Relaxed surfaces of FeB (Cmcm)

Miller indices refer to the conventional cell with roughly a = 2.9 Å, b = 7.6 Å, c = 2.9 Å. A slab's termination, or an adsorbate's site, needn't be the most stable one. Unless it was free, the lattice is the bulk crystal's, which may come from another functional.

A (130) slab (12 B and 12 Fe atoms, net moment 25.7 μB), relaxed in r2SCAN:
24
Lattice="2.9223 0 0 0 5.779 0 0 0 24.4417" pbc="T T F"
B 0.731 2.91 7.069
B 2.192 3.595 7.364
Fe 0.731 5.05 7.44
Fe 2.192 1.471 7.598
B 0.731 0.772 8.954
Fe 0.731 2.922 9.245
Fe 2.192 5.036 9.453
B 2.192 1.445 9.746
B 0.731 4.349 10.887
Fe 0.731 0.717 11.146
Fe 2.192 2.858 11.38
B 2.192 5.013 11.645
B 0.731 2.165 12.797
Fe 0.731 4.32 13.062
Fe 2.192 0.682 13.295
B 2.192 2.828 13.555
B 0.731 5.733 14.695
Fe 0.731 2.142 14.988
Fe 2.192 4.255 15.197
B 2.192 0.627 15.487
Fe 0.731 5.707 16.844
Fe 2.192 2.127 17.002
B 0.731 3.583 17.078
B 2.192 4.268 17.373

A (131) slab (14 B and 14 Fe atoms, net moment 29.2 μB), relaxed in r2SCAN:
28
Lattice="4.1204 0 0 -1.0487 4.8951 0 0 0 24.3245" pbc="T T F"
Fe 2.594 4.396 7.133
B 0.489 1.37 7.303
B 1.549 0.043 7.397
Fe 2.606 1.827 7.734
Fe 0.497 3.074 8.529
B 2.556 0.066 8.873
B 2.555 3.52 9.032
Fe 0.533 0.528 9.312
Fe 2.587 1.751 10.281
B -0.511 3.655 10.454
B 0.524 2.231 10.612
Fe 1.541 4.122 10.852
Fe 0.535 0.457 11.873
B 1.553 2.364 12.066
B 2.592 0.923 12.259
Fe -0.511 2.83 12.451
Fe 1.556 4.06 13.472
B 3.621 1.056 13.712
B -0.512 4.528 13.871
Fe 1.558 1.536 14.043
Fe -0.509 2.76 15.013
B 0.542 4.662 15.292
B 1.589 3.221 15.451
Fe 3.649 0.213 15.796
Fe 1.54 1.461 16.59
B 2.596 3.245 16.927
B 3.656 1.917 17.022
Fe 0.503 3.786 17.192

A (112) slab (16 B and 16 Fe atoms, net moment 32.2 μB), relaxed in r2SCAN:
32
Lattice="4.0647 0 0 1.9889 6.1629 0 0 0 24.0565" pbc="T T F"
Fe 4.101 5.084 7.254
B 2.07 5.737 7.458
B 4.06 3.08 7.619
Fe 1.989 3.721 8.037
Fe 1.012 1.351 8.387
B 3.065 1.996 8.525
B 2.986 5.478 8.932
Fe 5.016 6.148 9.244
Fe 4.062 3.765 9.687
B 2.028 4.463 10.041
B 3.984 1.691 10.135
Fe 1.992 2.376 10.53
Fe 1.031 0.009 10.932
B 3.07 0.69 11.301
B 2.98 4.097 11.485
Fe 5.016 4.775 11.872
Fe 4.064 2.391 12.185
B 2.036 3.069 12.572
B 4.022 0.313 12.755
Fe 1.996 0.994 13.124
Fe 3.023 4.79 13.526
B 5.097 5.475 13.922
B 2.988 2.703 14.016
Fe 5.018 3.401 14.369
Fe 4.064 1.018 14.812
B 2.03 1.688 15.125
B 1.95 5.17 15.532
Fe 4.003 5.814 15.67
Fe 3.026 3.444 16.02
B 5.02 4.086 16.437
B 2.946 1.429 16.598
Fe 0.915 2.082 16.802

A (221) slab (18 B and 18 Fe atoms, net moment 37.7 μB), relaxed in r2SCAN:
36
Lattice="4.0647 0 0 -1.0379 6.4435 0 0 0 25.1116" pbc="T T F"
Fe 2.119 1.14 7.241
B 1.003 2.9 7.535
B 0.089 1.452 7.688
Fe 3.011 3.134 8.245
Fe 1.014 4.787 8.37
B 0.871 0.105 8.469
B 3.049 5.118 8.902
Fe 3.021 0.495 9.391
Fe 1.031 2.132 9.576
B -0.061 3.971 9.948
B 3.062 2.482 10.25
Fe 1.988 4.29 10.662
Fe -0.019 5.96 10.727
B -0.051 1.301 11.172
B 2.026 6.27 11.457
Fe 1.989 1.625 11.891
Fe -0.002 3.292 11.995
B 2.985 5.106 12.397
B 2.031 3.623 12.714
Fe 0.953 5.436 13.117
Fe 0 0.659 13.22
B 2.99 2.459 13.655
B 2.04 0.984 13.939
Fe 0.97 2.768 14.384
Fe 3.027 4.438 14.45
B 1.954 6.247 14.861
B 1.012 4.757 15.164
Fe 0.958 0.153 15.535
Fe 3.033 1.789 15.72
B 1.967 3.61 16.21
B 1.118 2.18 16.642
Fe -0.063 3.942 16.741
Fe 2.005 5.594 16.867
B 1.9 0.832 17.424
B -0.052 5.828 17.577
Fe -0.13 1.145 17.87

A (312) slab (26 B and 26 Fe atoms, net moment 55.2 μB), relaxed in r2SCAN:
52
Lattice="5.0062 0 0 1.7968 8.0205 0 0 0 24.4672" pbc="T T F"
B 2.981 2.705 7.122
Fe 4.517 1.312 7.365
B 1.376 2.314 7.582
Fe 4.67 3.71 7.639
B 5.523 5.692 7.892
Fe 2.097 4.292 8.131
B 3.857 5.517 8.347
Fe 2.183 6.828 8.403
B 1.235 0.783 8.468
Fe 4.662 7.395 8.917
Fe 2.951 1.951 9.143
B 4.628 0.558 9.324
B 3.767 3.983 9.459
Fe 5.445 2.534 9.696
Fe 5.497 5.107 9.978
B 2.161 3.713 10.176
B 6.315 7.09 10.291
Fe 2.979 5.682 10.49
Fe 1.25 0.251 10.713
B 4.701 6.856 10.979
B 2.07 2.194 11.092
Fe 3.725 0.793 11.304
Fe 3.808 3.371 11.552
B 0.45 1.974 11.787
B 4.623 5.331 11.9
Fe 1.27 3.931 12.121
Fe 6.355 6.509 12.346
B 3.002 5.109 12.567
B 0.372 0.446 12.68
Fe 3.817 7.07 12.915
Fe 2.103 1.628 13.163
B 3.758 0.226 13.375
B 2.924 3.585 13.488
Fe 4.579 2.169 13.754
Fe 4.646 4.759 13.978
B 1.31 3.351 14.176
B 5.464 6.728 14.291
Fe 2.128 5.333 14.49
Fe 2.18 7.907 14.771
B 3.858 6.458 15.008
B 1.201 1.862 15.143
Fe 2.878 0.469 15.325
Fe 2.964 3.045 15.55
B 4.594 1.638 15.999
Fe 5.443 3.613 16.064
B 3.768 4.923 16.121
Fe 5.528 6.149 16.336
B 2.102 4.749 16.575
Fe 2.955 6.731 16.828
B 4.453 0.107 16.885
Fe 1.311 1.108 17.102
B 4.645 7.736 17.345

A (151) slab (18 B and 18 Fe atoms, net moment 37.6 μB), relaxed in r2SCAN:
36
Lattice="4.1204 0 0 0.9991 6.3983 0 0 0 25.089" pbc="T T F"
Fe 4.629 6.215 7.198
B 1.537 0.188 7.517
B 0.509 1.532 7.805
Fe 2.593 1.867 8.295
Fe 2.546 4.561 8.3
B 4.597 4.838 8.73
B 3.542 6.275 8.989
Fe 0.503 2.842 9.425
Fe 0.517 0.228 9.532
B 2.573 3.209 9.947
B 1.523 4.61 10.155
Fe 3.602 4.981 10.698
Fe 2.58 1.177 10.751
B 0.521 1.557 11.204
B 3.605 2.979 11.384
Fe 1.545 3.333 11.896
Fe 1.533 5.914 11.97
B 3.593 6.273 12.453
B 1.551 1.314 12.636
Fe 3.611 1.673 13.119
Fe 3.599 4.253 13.193
B 1.539 4.608 13.705
B 4.624 6.03 13.885
Fe 1.565 0.011 14.338
Fe 1.542 2.606 14.391
B 3.621 2.977 14.934
B 2.571 4.378 15.142
Fe 3.628 0.96 15.557
Fe 4.641 4.744 15.664
B 1.602 1.312 16.1
B 0.548 2.749 16.359
Fe 2.599 3.026 16.789
Fe 2.551 5.72 16.794
B 4.636 6.055 17.284
B 2.608 1 17.572
Fe 0.516 1.372 17.891

A (312) slab (26 B and 26 Fe atoms, net moment 54.5 μB), relaxed in r2SCAN:
52
Lattice="5.0062 0 0 1.7968 8.0205 0 0 0 24.3399" pbc="T T F"
Fe 1.518 5.454 7.199
B 3.138 4.143 7.366
B 2.242 7.419 7.422
Fe 3.803 6.033 7.74
B 5.583 7.231 7.853
Fe 2.117 0.535 7.965
B 2.931 2.571 8.042
Fe 4.562 1.124 8.433
B 1.316 2.335 8.72
Fe 4.644 3.715 8.715
B 5.466 5.703 8.967
Fe 2.098 4.274 9.252
Fe 2.197 6.861 9.527
B 3.868 5.472 9.74
B 1.206 0.845 9.794
Fe 4.689 7.434 10.033
Fe 2.952 1.999 10.242
B 4.608 0.595 10.528
B 3.769 3.945 10.62
Fe 5.438 2.539 10.824
Fe 5.512 5.139 11.078
B 2.149 3.716 11.32
B 6.322 7.089 11.443
Fe 2.962 5.674 11.672
Fe 1.263 0.238 11.875
B 4.695 6.869 12.13
B 2.087 2.182 12.21
Fe 3.723 0.793 12.465
Fe 3.821 3.377 12.668
B 0.46 1.963 12.897
B 4.634 5.336 13.02
Fe 1.271 3.912 13.262
Fe 6.351 6.512 13.515
B 3.014 5.107 13.72
B 0.378 0.436 13.812
Fe 3.831 7.053 14.098
Fe 2.094 1.618 14.307
B 3.78 0.186 14.546
B 2.914 3.579 14.6
Fe 4.586 2.19 14.813
Fe 4.684 4.777 15.088
B 1.317 3.349 15.373
Fe 2.138 5.337 15.625
B 5.467 6.716 15.62
Fe 2.221 7.928 15.907
B 3.852 6.48 16.298
Fe 2.868 0.496 16.375
B 1.2 1.82 16.487
Fe 2.98 3.018 16.6
B 4.54 1.633 16.918
B 3.645 4.908 16.974
Fe 5.265 3.598 17.14

A (171) slab (22 B and 22 Fe atoms, net moment 45.5 μB), relaxed in r2SCAN:
44
Lattice="4.1204 0 0 -1.0734 8.1489 0 0 0 25.216" pbc="T T F"
Fe 2.558 8.125 7.218
B 1.538 0.292 7.584
B 0.518 1.586 8.064
Fe 0.465 6.357 8.122
B 2.521 6.499 8.483
Fe 2.594 1.828 8.603
Fe 2.558 4.467 9.011
B 1.473 7.911 8.995
B 0.492 4.722 9.446
Fe 0.505 0.041 9.583
Fe 0.502 2.639 9.864
B -0.555 6.088 9.9
B 2.572 2.918 10.44
Fe 1.519 6.384 10.498
B 1.521 4.282 10.84
Fe 2.577 0.788 10.924
B 0.519 1.101 11.427
Fe -0.516 4.57 11.434
B 3.607 2.482 11.82
Fe -0.54 7.112 11.881
Fe 1.546 2.753 12.381
B 1.52 7.398 12.414
B 1.551 0.643 12.802
Fe 1.525 5.287 12.835
Fe 3.611 0.928 13.335
B -0.535 5.559 13.396
Fe 3.588 3.47 13.782
B 2.553 6.94 13.789
Fe 0.495 7.252 14.292
B 1.55 3.758 14.376
Fe 1.552 1.656 14.718
B 0.5 5.122 14.776
B 3.627 1.953 15.316
Fe 2.57 5.402 15.352
Fe 2.566 7.999 15.633
B 2.58 3.318 15.77
B 1.598 0.13 16.221
Fe 0.514 3.573 16.205
Fe 0.477 6.212 16.613
B 0.551 1.541 16.733
Fe 2.606 1.684 17.094
B 2.554 6.454 17.152
B 1.534 7.748 17.632
Fe -0.56 8.064 17.998

A (112) slab (16 B and 16 Fe atoms, net moment 32.5 μB), relaxed in r2SCAN:
32
Lattice="4.0647 0 0 1.9889 6.1629 0 0 0 24.2605" pbc="T T F"
B 3.104 5.37 7.187
Fe 5.054 6.035 7.531
Fe 4.079 3.75 7.965
B 2.038 4.299 7.951
B 4.005 1.714 8.313
Fe 1.983 2.345 8.74
Fe 1.04 0.01 9.084
B 3.081 0.702 9.461
B 2.945 4.068 9.623
Fe 5.028 4.775 10.013
Fe 4.058 2.384 10.393
B 2.022 3.072 10.76
B 4.013 0.323 10.933
Fe 1.988 0.993 11.3
Fe 3.028 4.777 11.659
B 5.066 5.468 12.049
B 2.976 2.701 12.211
Fe 5.014 3.392 12.602
Fe 4.066 1.012 12.961
B 2.04 1.683 13.327
B 1.956 5.097 13.501
Fe 3.985 5.785 13.867
Fe 3.014 3.393 14.248
B 5.097 4.1 14.637
B 2.972 1.304 14.799
Fe 0.949 1.996 15.176
Fe 1.994 5.824 15.521
B 2.048 0.292 15.947
B 1.94 3.87 16.309
Fe 3.964 4.419 16.295
Fe 2.989 2.134 16.729
B 4.939 2.799 17.074
